Relaxed structures from a DFT study of these cases:
- an inhibitor layer of acetylacetone (enol) (bound by Hacac → C5H7O2* + ½ H2) on bare Pt(111)
- a full inhibitor layer of acetylacetone (enol) (bound by Hacac → C5H7O2* + ½ H2) on bare Pt(111)

They can include metastable forms and reference structures, such as a clean host or a free molecule. Learned potentials proposed many of the starting structures, and made any amorphous part.

A slab (C15H21O6Pt100), relaxed in r2SCAN+rVV10 with the first 50 atoms held:
142
Lattice="13.878 0 0 -6.939 12.0187 0 0 0 27.5" pbc="T T F"
Pt 0 1.602 6
Pt 2.776 1.602 6
Pt 5.551 1.602 6
Pt 8.327 1.602 6
Pt 11.102 1.602 6
Pt -1.388 4.006 6
Pt 1.388 4.006 6
Pt 4.163 4.006 6
Pt 6.939 4.006 6
Pt 9.715 4.006 6
Pt -2.776 6.41 6
Pt 0 6.41 6
Pt 2.776 6.41 6
Pt 5.551 6.41 6
Pt 8.327 6.41 6
Pt -4.163 8.814 6
Pt -1.388 8.814 6
Pt 1.388 8.814 6
Pt 4.163 8.814 6
Pt 6.939 8.814 6
Pt -5.551 11.217 6
Pt -2.776 11.217 6
Pt 0 11.217 6
Pt 2.776 11.217 6
Pt 5.551 11.217 6
Pt 1.388 0.801 8.266
Pt 4.163 0.801 8.266
Pt 6.939 0.801 8.266
Pt 9.715 0.801 8.266
Pt 12.49 0.801 8.266
Pt 0 3.205 8.266
Pt 2.776 3.205 8.266
Pt 5.551 3.205 8.266
Pt 8.327 3.205 8.266
Pt 11.102 3.205 8.266
Pt -1.388 5.609 8.266
Pt 1.388 5.609 8.266
Pt 4.163 5.609 8.266
Pt 6.939 5.609 8.266
Pt 9.715 5.609 8.266
Pt -2.776 8.012 8.266
Pt 0 8.012 8.266
Pt 2.776 8.012 8.266
Pt 5.551 8.012 8.266
Pt 8.327 8.012 8.266
Pt -4.163 10.416 8.266
Pt -1.388 10.416 8.266
Pt 1.388 10.416 8.266
Pt 4.163 10.416 8.266
Pt 6.939 10.416 8.266
Pt 0.014 0.002 10.532
Pt 11.114 0.003 10.475
Pt -1.38 2.425 10.529
Pt 1.41 2.39 10.541
Pt 4.151 2.369 10.533
Pt 6.934 2.401 10.5
Pt 9.718 2.404 10.491
Pt -0.006 4.785 10.539
Pt 2.773 4.8 10.491
Pt 5.549 4.796 10.496
Pt 8.329 4.803 10.495
Pt -4.144 7.186 10.527
Pt -1.395 7.189 10.52
Pt 1.396 7.232 10.517
Pt 4.181 7.205 10.499
Pt 6.957 7.21 10.492
Pt -5.541 9.64 10.527
Pt -2.765 9.605 10.484
Pt 2.782 9.599 10.54
Pt 5.562 9.616 10.494
Pt -1.353 11.996 10.524
Pt 1.387 12.009 10.536
Pt 2.767 -0.001 10.562
Pt -2.753 4.805 10.57
Pt 0.037 9.612 10.559
Pt 0.049 6.407 12.736
Pt -1.38 8.785 12.743
Pt -2.735 11.181 12.736
Pt 2.832 11.233 12.747
Pt -0.017 1.608 12.768
Pt 5.57 1.607 12.781
Pt 8.335 1.609 12.779
Pt 11.09 1.584 12.776
Pt 1.403 4.007 12.783
Pt 4.188 4 12.777
Pt 6.931 3.997 12.793
Pt 9.664 3.988 12.763
Pt 2.819 6.376 12.76
Pt 5.564 6.39 12.79
Pt 8.3 6.391 12.792
Pt -4.163 8.791 12.76
Pt 4.22 8.798 12.778
Pt 6.95 8.777 12.767
Pt 5.55 11.212 12.777
Pt 2.798 1.609 12.944
Pt -2.805 6.416 12.928
Pt 1.441 8.794 12.95
Pt -5.553 11.187 12.931
Pt 0.011 11.224 12.934
Pt -1.417 3.979 12.974
C 2.707 1.554 15.042
C -2.878 6.404 15.03
C -0.059 11.056 15.029
C -1.812 4.111 15.099
C 1.334 8.932 15.105
C -5.57 11.41 15.084
H 11.054 3.708 15.15
H -0.941 10.453 15.232
H -6.476 12.001 15.186
C 2.6 0.139 15.291
H 1.811 2.121 15.295
C -1.756 5.549 15.294
H 10.036 5.953 15.26
H 1.982 6.29 15.277
H 0.421 8.36 15.272
C 1.18 10.372 15.288
H 12.258 1.378 15.388
H -2.771 7.412 15.421
H 6.836 0.033 15.465
H 3.616 1.987 15.453
H 6.089 9.973 15.468
O -0.65 6.086 15.747
C 2.548 8.327 15.692
H 6.899 8.407 15.733
C -5.638 10.064 15.678
O 2.194 11.078 15.702
O -3.283 11.523 15.719
C -0.806 3.317 15.818
H 2.965 10.406 15.836
H -3.588 10.54 15.847
H -0.01 5.303 15.909
H 3.582 6.501 16.046
C 2.558 6.867 16.005
O 3.527 9.029 15.999
O -4.597 9.459 15.995
C 6.906 9.469 15.985
C 12.697 1.929 16.227
O 0.282 3.812 16.157
H -0.318 1.408 16.635
H 11.926 1.999 17.002
H 2.095 6.732 16.99
H 6.748 9.549 17.068
